Relaxed structures from a DFT study of Mo(PF3)3 adsorbed on Mo(110)

They can include metastable forms and reference structures, such as a clean host or a free molecule. Learned potentials proposed many of the starting structures, and made any amorphous part.

A slab (F9Mo101P3), relaxed in rev-vdW-DF2 with the first 50 atoms held:
113
Lattice="13.6343 0 0 -4.5448 12.8545 0 0 0 25" pbc="T T F"
Mo 0 0 6
Mo 2.727 0 6
Mo 5.454 0 6
Mo 8.181 0 6
Mo 10.907 0 6
Mo -0.909 2.571 6
Mo 1.818 2.571 6
Mo 4.545 2.571 6
Mo 7.272 2.571 6
Mo 9.998 2.571 6
Mo -1.818 5.142 6
Mo 0.909 5.142 6
Mo 3.636 5.142 6
Mo 6.363 5.142 6
Mo 9.089 5.142 6
Mo -2.727 7.713 6
Mo 0 7.713 6
Mo 2.727 7.713 6
Mo 5.454 7.713 6
Mo 8.181 7.713 6
Mo -3.636 10.284 6
Mo -0.909 10.284 6
Mo 1.818 10.284 6
Mo 4.545 10.284 6
Mo 7.272 10.284 6
Mo 0.909 1.286 8.226
Mo 3.636 1.286 8.226
Mo 6.363 1.286 8.226
Mo 9.089 1.286 8.226
Mo 11.816 1.286 8.226
Mo 0 3.856 8.226
Mo 2.727 3.856 8.226
Mo 5.454 3.856 8.226
Mo 8.181 3.856 8.226
Mo 10.907 3.856 8.226
Mo -0.909 6.427 8.226
Mo 1.818 6.427 8.226
Mo 4.545 6.427 8.226
Mo 7.272 6.427 8.226
Mo 9.999 6.427 8.226
Mo -1.818 8.998 8.226
Mo 0.909 8.998 8.226
Mo 3.636 8.998 8.226
Mo 6.363 8.998 8.226
Mo 9.089 8.998 8.226
Mo -2.727 11.569 8.226
Mo 0 11.569 8.226
Mo 2.727 11.569 8.226
Mo 5.454 11.569 8.226
Mo 8.181 11.569 8.226
Mo 3.65 5.152 10.434
Mo 9.09 12.84 10.436
Mo 2.728 0.001 10.467
Mo 5.451 0.002 10.456
Mo 8.185 0.003 10.456
Mo 10.906 0.006 10.461
Mo 1.815 2.575 10.462
Mo 4.543 2.574 10.464
Mo 7.264 2.574 10.46
Mo 9.994 2.576 10.46
Mo 12.721 2.554 10.454
Mo -1.806 5.132 10.469
Mo 6.366 5.141 10.458
Mo 9.089 5.14 10.455
Mo 0.925 5.152 10.455
Mo -2.726 7.714 10.454
Mo -0.007 7.716 10.46
Mo 2.72 7.714 10.463
Mo 5.455 7.718 10.461
Mo 8.179 7.713 10.46
Mo -3.632 10.281 10.459
Mo -0.914 10.29 10.463
Mo 1.816 10.28 10.457
Mo 4.542 10.286 10.463
Mo 7.268 10.281 10.46
Mo 0.907 1.245 12.602
Mo 6.363 1.27 12.58
Mo 9.079 1.284 12.587
Mo 11.823 1.275 12.585
Mo 5.466 3.843 12.635
Mo 2.764 3.871 12.619
Mo 8.186 3.861 12.588
Mo 10.872 3.87 12.608
Mo 1.827 6.432 12.586
Mo 4.546 6.436 12.561
Mo 7.273 6.439 12.599
Mo 9.988 6.435 12.581
Mo -0.934 6.457 12.603
Mo -1.821 8.991 12.594
Mo 0.904 9.01 12.588
Mo 3.636 9.014 12.601
Mo 6.359 8.998 12.599
Mo 9.077 8.991 12.597
Mo -2.712 11.554 12.639
Mo 0.008 11.575 12.59
Mo 2.731 11.566 12.598
Mo 5.44 11.564 12.6
Mo 8.167 11.563 12.559
Mo 3.627 1.295 12.654
Mo -0.039 3.883 12.773
Mo 1.746 2.655 14.617
P -0.638 4.272 14.946
F -2.846 11.967 15.04
F 5.198 3.598 15.059
P 2.23 0.591 15.579
F 11.592 3.841 15.592
P 3.669 3.462 15.669
F -0.563 5.697 15.668
F 3.711 0.073 15.853
F 0.225 3.524 16.198
F 3.599 4.967 16.177
F 1.675 0.326 17.05
F 4.207 2.83 17.027

A slab (F9Mo101P3), relaxed in rev-vdW-DF2 with the first 50 atoms held:
113
Lattice="13.6343 0 0 -4.5448 12.8545 0 0 0 25" pbc="T T F"
Mo 0 0 6
Mo 2.727 0 6
Mo 5.454 0 6
Mo 8.181 0 6
Mo 10.907 0 6
Mo -0.909 2.571 6
Mo 1.818 2.571 6
Mo 4.545 2.571 6
Mo 7.272 2.571 6
Mo 9.998 2.571 6
Mo -1.818 5.142 6
Mo 0.909 5.142 6
Mo 3.636 5.142 6
Mo 6.363 5.142 6
Mo 9.089 5.142 6
Mo -2.727 7.713 6
Mo 0 7.713 6
Mo 2.727 7.713 6
Mo 5.454 7.713 6
Mo 8.181 7.713 6
Mo -3.636 10.284 6
Mo -0.909 10.284 6
Mo 1.818 10.284 6
Mo 4.545 10.284 6
Mo 7.272 10.284 6
Mo 0.909 1.286 8.226
Mo 3.636 1.286 8.226
Mo 6.363 1.286 8.226
Mo 9.089 1.286 8.226
Mo 11.816 1.286 8.226
Mo 0 3.856 8.226
Mo 2.727 3.856 8.226
Mo 5.454 3.856 8.226
Mo 8.181 3.856 8.226
Mo 10.907 3.856 8.226
Mo -0.909 6.427 8.226
Mo 1.818 6.427 8.226
Mo 4.545 6.427 8.226
Mo 7.272 6.427 8.226
Mo 9.999 6.427 8.226
Mo -1.818 8.998 8.226
Mo 0.909 8.998 8.226
Mo 3.636 8.998 8.226
Mo 6.363 8.998 8.226
Mo 9.089 8.998 8.226
Mo -2.727 11.569 8.226
Mo 0 11.569 8.226
Mo 2.727 11.569 8.226
Mo 5.454 11.569 8.226
Mo 8.181 11.569 8.226
Mo 4.549 2.588 10.433
Mo 9.984 10.279 10.437
Mo 0 0.001 10.467
Mo 5.457 0.018 10.456
Mo -0.907 2.569 10.456
Mo 1.821 2.57 10.464
Mo 7.275 2.564 10.463
Mo 9.995 2.567 10.457
Mo -1.816 5.147 10.456
Mo 0.914 5.135 10.46
Mo 3.633 5.145 10.457
Mo 6.367 5.145 10.461
Mo 9.093 5.139 10.463
Mo -2.721 7.713 10.461
Mo 0.006 7.71 10.46
Mo 2.726 7.712 10.455
Mo 5.454 7.712 10.46
Mo 8.18 7.708 10.46
Mo -0.924 10.273 10.453
Mo 1.805 10.292 10.469
Mo 4.545 10.285 10.455
Mo 7.268 10.286 10.459
Mo 3.641 12.849 10.46
Mo -1.814 12.853 10.463
Mo 6.371 12.851 10.463
Mo 3.639 1.328 12.618
Mo 6.363 1.295 12.588
Mo 9.102 1.285 12.588
Mo 11.819 1.295 12.59
Mo -0.014 3.851 12.58
Mo 2.709 3.866 12.636
Mo 5.462 3.861 12.56
Mo 8.195 3.861 12.601
Mo 10.903 3.859 12.598
Mo -0.906 6.417 12.587
Mo 1.82 6.435 12.588
Mo 4.556 6.433 12.599
Mo 7.273 6.424 12.599
Mo 9.998 6.412 12.6
Mo -1.83 9 12.584
Mo 0.933 8.969 12.607
Mo 3.646 8.991 12.582
Mo 6.36 8.984 12.597
Mo 9.089 8.984 12.559
Mo -2.763 11.554 12.604
Mo 2.763 11.556 12.604
Mo 5.449 11.563 12.593
Mo 8.163 11.578 12.639
Mo 0.922 1.281 12.655
Mo 0.034 11.54 12.772
Mo -1.708 12.823 14.617
P 0.604 11.105 14.943
F 8.608 11.58 15.038
F 2.582 3.538 15.055
F 0.631 9.643 15.601
P -3.816 12.584 15.574
P 2.946 2.05 15.674
F 1.942 11.622 15.651
F -0.263 0.947 15.844
F 4.383 2.479 16.199
F -0.364 11.707 16.201
F 2.156 2.353 17.021
F -3.878 11.976 17.046

A slab (F9Mo101P3), relaxed in rev-vdW-DF2 with the first 50 atoms held:
113
Lattice="13.6343 0 0 -4.5448 12.8545 0 0 0 25" pbc="T T F"
Mo 0 0 6
Mo 2.727 0 6
Mo 5.454 0 6
Mo 8.181 0 6
Mo 10.907 0 6
Mo -0.909 2.571 6
Mo 1.818 2.571 6
Mo 4.545 2.571 6
Mo 7.272 2.571 6
Mo 9.998 2.571 6
Mo -1.818 5.142 6
Mo 0.909 5.142 6
Mo 3.636 5.142 6
Mo 6.363 5.142 6
Mo 9.089 5.142 6
Mo -2.727 7.713 6
Mo 0 7.713 6
Mo 2.727 7.713 6
Mo 5.454 7.713 6
Mo 8.181 7.713 6
Mo -3.636 10.284 6
Mo -0.909 10.284 6
Mo 1.818 10.284 6
Mo 4.545 10.284 6
Mo 7.272 10.284 6
Mo 0.909 1.286 8.226
Mo 3.636 1.286 8.226
Mo 6.363 1.286 8.226
Mo 9.089 1.286 8.226
Mo 11.816 1.286 8.226
Mo 0 3.856 8.226
Mo 2.727 3.856 8.226
Mo 5.454 3.856 8.226
Mo 8.181 3.856 8.226
Mo 10.907 3.856 8.226
Mo -0.909 6.427 8.226
Mo 1.818 6.427 8.226
Mo 4.545 6.427 8.226
Mo 7.272 6.427 8.226
Mo 9.999 6.427 8.226
Mo -1.818 8.998 8.226
Mo 0.909 8.998 8.226
Mo 3.636 8.998 8.226
Mo 6.363 8.998 8.226
Mo 9.089 8.998 8.226
Mo -2.727 11.569 8.226
Mo 0 11.569 8.226
Mo 2.727 11.569 8.226
Mo 5.454 11.569 8.226
Mo 8.181 11.569 8.226
Mo 0.893 5.129 10.445
Mo 2.743 7.709 10.423
Mo 4.549 10.313 10.435
Mo 2.731 0 10.457
Mo 8.175 0.006 10.458
Mo 10.915 0.007 10.464
Mo -0.908 2.569 10.464
Mo 1.825 2.566 10.462
Mo 4.546 2.572 10.456
Mo 7.268 2.572 10.458
Mo 9.997 2.572 10.463
Mo 3.619 5.141 10.467
Mo 6.354 5.144 10.457
Mo 9.084 5.144 10.455
Mo 11.805 5.147 10.462
Mo -2.726 7.714 10.454
Mo 0.01 7.707 10.475
Mo 5.458 7.727 10.454
Mo 8.18 7.711 10.452
Mo -3.635 10.281 10.456
Mo -0.906 10.28 10.456
Mo 1.823 10.284 10.463
Mo 7.28 10.279 10.46
Mo 0.914 12.849 10.463
Mo -4.54 12.85 10.463
Mo 0.914 1.267 12.597
Mo 3.635 1.276 12.596
Mo 6.363 1.29 12.592
Mo 9.093 1.3 12.591
Mo 11.822 1.28 12.596
Mo -0.008 3.822 12.561
Mo 2.756 3.837 12.594
Mo 5.466 3.845 12.598
Mo 8.18 3.852 12.595
Mo 10.894 3.852 12.589
Mo -0.979 6.442 12.617
Mo 7.275 6.419 12.588
Mo 9.981 6.426 12.596
Mo -1.829 9.011 12.583
Mo 0.922 8.985 12.614
Mo 3.665 9.03 12.605
Mo 6.385 8.985 12.601
Mo 9.09 9.003 12.594
Mo -2.726 11.569 12.6
Mo -0.005 11.555 12.588
Mo 2.702 11.586 12.648
Mo 5.462 11.578 12.553
Mo 8.195 11.573 12.595
Mo 1.762 6.379 12.73
Mo 4.573 6.425 12.679
Mo 3.214 7.689 14.64
P 0.904 6.105 14.852
F 2.866 11.207 15.068
F -0.679 6.41 15.181
P 3.575 9.788 15.563
F 0.947 4.744 15.684
F 6.453 7.551 15.827
F 5.01 10.448 15.776
P 5.004 6.907 15.946
F 5.457 5.382 15.96
F 1.372 7.035 16.151
F 3.062 9.989 17.06
F 4.866 7.046 17.524

A slab (F9Mo101P3), relaxed in rev-vdW-DF2 with the first 50 atoms held:
113
Lattice="13.6343 0 0 -4.5448 12.8545 0 0 0 25" pbc="T T F"
Mo 0 0 6
Mo 2.727 0 6
Mo 5.454 0 6
Mo 8.181 0 6
Mo 10.907 0 6
Mo -0.909 2.571 6
Mo 1.818 2.571 6
Mo 4.545 2.571 6
Mo 7.272 2.571 6
Mo 9.998 2.571 6
Mo -1.818 5.142 6
Mo 0.909 5.142 6
Mo 3.636 5.142 6
Mo 6.363 5.142 6
Mo 9.089 5.142 6
Mo -2.727 7.713 6
Mo 0 7.713 6
Mo 2.727 7.713 6
Mo 5.454 7.713 6
Mo 8.181 7.713 6
Mo -3.636 10.284 6
Mo -0.909 10.284 6
Mo 1.818 10.284 6
Mo 4.545 10.284 6
Mo 7.272 10.284 6
Mo 0.909 1.286 8.226
Mo 3.636 1.286 8.226
Mo 6.363 1.286 8.226
Mo 9.089 1.286 8.226
Mo 11.816 1.286 8.226
Mo 0 3.856 8.226
Mo 2.727 3.856 8.226
Mo 5.454 3.856 8.226
Mo 8.181 3.856 8.226
Mo 10.907 3.856 8.226
Mo -0.909 6.427 8.226
Mo 1.818 6.427 8.226
Mo 4.545 6.427 8.226
Mo 7.272 6.427 8.226
Mo 9.999 6.427 8.226
Mo -1.818 8.998 8.226
Mo 0.909 8.998 8.226
Mo 3.636 8.998 8.226
Mo 6.363 8.998 8.226
Mo 9.089 8.998 8.226
Mo -2.727 11.569 8.226
Mo 0 11.569 8.226
Mo 2.727 11.569 8.226
Mo 5.454 11.569 8.226
Mo 8.181 11.569 8.226
Mo 1.808 2.547 10.425
Mo 3.642 5.146 10.447
Mo 11.811 5.133 10.441
Mo 0.004 7.725 10.437
Mo 2.74 7.729 10.446
Mo 5.463 7.714 10.448
Mo 5.448 0.004 10.463
Mo 8.18 0 10.457
Mo 10.905 0.004 10.465
Mo 4.543 2.57 10.462
Mo 7.268 2.577 10.461
Mo 10 2.577 10.458
Mo 12.72 2.571 10.463
Mo 0.897 5.125 10.453
Mo 6.36 5.141 10.473
Mo 9.082 5.148 10.468
Mo -2.716 7.701 10.475
Mo 8.183 7.708 10.461
Mo -3.633 10.281 10.465
Mo -0.913 10.285 10.459
Mo 1.813 10.285 10.461
Mo 4.543 10.293 10.461
Mo 7.272 10.286 10.46
Mo 9.083 12.847 10.462
Mo -1.815 12.853 10.46
Mo 0.898 1.283 12.564
Mo 3.659 1.274 12.645
Mo 6.372 1.295 12.579
Mo 9.093 1.287 12.601
Mo 11.812 1.292 12.592
Mo 2.712 3.807 12.594
Mo 8.17 3.85 12.585
Mo 0.012 3.865 12.603
Mo 10.909 3.875 12.587
Mo 4.53 6.434 12.632
Mo 7.276 6.408 12.643
Mo 9.991 6.437 12.601
Mo 1.831 6.506 12.583
Mo -1.832 8.999 12.614
Mo 0.896 9.029 12.601
Mo 3.634 8.996 12.592
Mo 6.354 9.003 12.565
Mo 9.092 9.005 12.594
Mo -2.732 11.555 12.6
Mo -0.006 11.571 12.586
Mo 2.734 11.582 12.597
Mo 5.455 11.584 12.599
Mo 8.174 11.57 12.601
Mo 5.429 3.863 12.656
Mo -0.864 6.468 12.715
Mo 3.265 5.181 14.589
P -0.117 6.69 14.908
F 3.71 1.683 15.113
F 6.624 6.406 15.069
P 5.373 5.42 15.528
F 0.366 8.088 15.532
F 1.215 5.865 15.614
P 3.118 3.109 15.688
F 6.32 4.158 15.775
F 1.68 2.532 16.044
F -1.041 6.278 16.14
F 5.419 5.966 17.027
F 3.776 2.879 17.119

A slab (F9Mo101P3), relaxed in rev-vdW-DF2 with the first 50 atoms held:
113
Lattice="13.6343 0 0 -4.5448 12.8545 0 0 0 25" pbc="T T F"
Mo 0 0 6
Mo 2.727 0 6
Mo 5.454 0 6
Mo 8.181 0 6
Mo 10.907 0 6
Mo -0.909 2.571 6
Mo 1.818 2.571 6
Mo 4.545 2.571 6
Mo 7.272 2.571 6
Mo 9.998 2.571 6
Mo -1.818 5.142 6
Mo 0.909 5.142 6
Mo 3.636 5.142 6
Mo 6.363 5.142 6
Mo 9.089 5.142 6
Mo -2.727 7.713 6
Mo 0 7.713 6
Mo 2.727 7.713 6
Mo 5.454 7.713 6
Mo 8.181 7.713 6
Mo -3.636 10.284 6
Mo -0.909 10.284 6
Mo 1.818 10.284 6
Mo 4.545 10.284 6
Mo 7.272 10.284 6
Mo 0.909 1.286 8.226
Mo 3.636 1.286 8.226
Mo 6.363 1.286 8.226
Mo 9.089 1.286 8.226
Mo 11.816 1.286 8.226
Mo 0 3.856 8.226
Mo 2.727 3.856 8.226
Mo 5.454 3.856 8.226
Mo 8.181 3.856 8.226
Mo 10.907 3.856 8.226
Mo -0.909 6.427 8.226
Mo 1.818 6.427 8.226
Mo 4.545 6.427 8.226
Mo 7.272 6.427 8.226
Mo 9.999 6.427 8.226
Mo -1.818 8.998 8.226
Mo 0.909 8.998 8.226
Mo 3.636 8.998 8.226
Mo 6.363 8.998 8.226
Mo 9.089 8.998 8.226
Mo -2.727 11.569 8.226
Mo 0 11.569 8.226
Mo 2.727 11.569 8.226
Mo 5.454 11.569 8.226
Mo 8.181 11.569 8.226
Mo -0.902 2.563 10.419
Mo 4.55 2.579 10.438
Mo 0.925 5.169 10.439
Mo -1.819 12.842 10.439
Mo 6.338 12.845 10.439
Mo 9.074 12.834 10.438
Mo 5.446 0.012 10.473
Mo 8.176 0.004 10.458
Mo 1.827 2.593 10.458
Mo 7.278 2.565 10.466
Mo 10.002 2.568 10.473
Mo -1.814 5.132 10.474
Mo 3.641 5.143 10.467
Mo 6.362 5.134 10.457
Mo 9.093 5.139 10.46
Mo -0.007 7.717 10.462
Mo 2.729 7.716 10.467
Mo 5.457 7.708 10.466
Mo 8.183 7.712 10.459
Mo 10.904 7.717 10.452
Mo -3.632 10.283 10.458
Mo -0.91 10.288 10.459
Mo 1.815 10.285 10.464
Mo 4.539 10.275 10.466
Mo 7.275 10.272 10.463
Mo 0.907 1.219 12.582
Mo 6.377 1.279 12.597
Mo 9.079 1.308 12.649
Mo 11.837 1.289 12.628
Mo 2.743 3.826 12.591
Mo 5.446 3.838 12.593
Mo 8.197 3.866 12.587
Mo 10.927 3.852 12.646
Mo 1.842 6.449 12.592
Mo 4.566 6.424 12.587
Mo 7.269 6.421 12.608
Mo 9.981 6.424 12.586
Mo -0.955 6.488 12.602
Mo -1.816 9 12.588
Mo 0.903 9.018 12.595
Mo 3.644 9.001 12.598
Mo 6.362 8.984 12.595
Mo 9.079 8.978 12.602
Mo -2.721 11.539 12.622
Mo 0.027 11.572 12.614
Mo 2.722 11.567 12.595
Mo 5.455 11.572 12.563
Mo 8.179 11.552 12.581
Mo 3.599 1.224 12.721
Mo 0.021 3.946 12.727
Mo -0.467 2.204 14.546
P 2.766 0.649 14.805
P 0.275 4.99 14.77
F 9.648 1.378 15.093
F -2.457 12.033 15.129
F 1.587 5.83 15.242
F -0.784 6.083 15.337
P 11.236 1.332 15.543
F 1.483 1.435 15.661
F 6.627 12.671 16.022
F 3.652 0.649 16.131
F 0.233 4.13 16.178
F 10.915 2.008 16.953
